Relaxed crystal structures

TlGdSe2 (R-3m), relaxed in r2SCAN+rVV10:
{"group": "R-3m", "cell": {"a": 4.182, "c": 23.038}, "sites": [["Tl", "3a", 0, 0, 0], ["Gd", "3b", 0, 0, 0.5], ["Se", "6c", 0, 0, 0.236]]}

Tl3BSe3 (P21/m), relaxed in r2SCAN+rVV10:
{"group": "P2_1/m", "cell": {"a": 5.547, "b": 10.098, "c": 6.831, "beta": 97.02}, "sites": [["Tl", "2e", 0.8078, 0.25, -0.0201], ["Tl", "4f", 0.2679, 0.0571, 0.6672], ["B", "2e", 0.3929, 0.25, 0.2611], ["Se", "2e", 0.6894, 0.25, 0.4481], ["Se", "4f", 0.2456, 0.0822, 0.1669]]}

TlSe (I4/mcm), relaxed in HSE06:
{"group": "I4/mcm", "cell": {"a": 8.182, "c": 7.072}, "sites": [["Tl", "4a", 0, 0, 0.25], ["Tl", "4b", 0, 0.5, 0.25], ["Se", "8h", 0.1744, 0.6744, 0]]}

LiTlSe (P63/mmc), relaxed in r2SCAN+rVV10:
{"group": "P6_3/mmc", "cell": {"a": 4.342, "c": 9.011}, "sites": [["Tl", "2a", 0, 0, 0], ["Se", "2c", "1/3", "2/3", 0.25], ["Li", "2d", "1/3", "2/3", 0.75]]}

TlCuSe (P63/mmc), relaxed in r2SCAN+rVV10:
{"group": "P6_3/mmc", "cell": {"a": 4.103, "c": 9.582}, "sites": [["Tl", "2a", 0, 0, 0], ["Se", "2c", "1/3", "2/3", 0.25], ["Cu", "2d", "1/3", "2/3", 0.75]]}

TlAgSe (P63/mmc), relaxed in r2SCAN+rVV10:
{"group": "P6_3/mmc", "cell": {"a": 4.528, "c": 8.637}, "sites": [["Tl", "2a", 0, 0, 0], ["Se", "2c", "1/3", "2/3", 0.25], ["Ag", "2d", "1/3", "2/3", 0.75]]}

TlBaSe2 (I-42m), relaxed in r2SCAN+rVV10:
{"group": "I-42m", "cell": {"a": 7.746, "c": 7.976}, "sites": [["Tl", "2a", 0, 0, 0], ["Tl", "2b", 0, 0, 0.5], ["Ba", "4c", 0, 0.5, 0], ["Se", "8i", 0.2006, 0.2006, 0.2006]]}
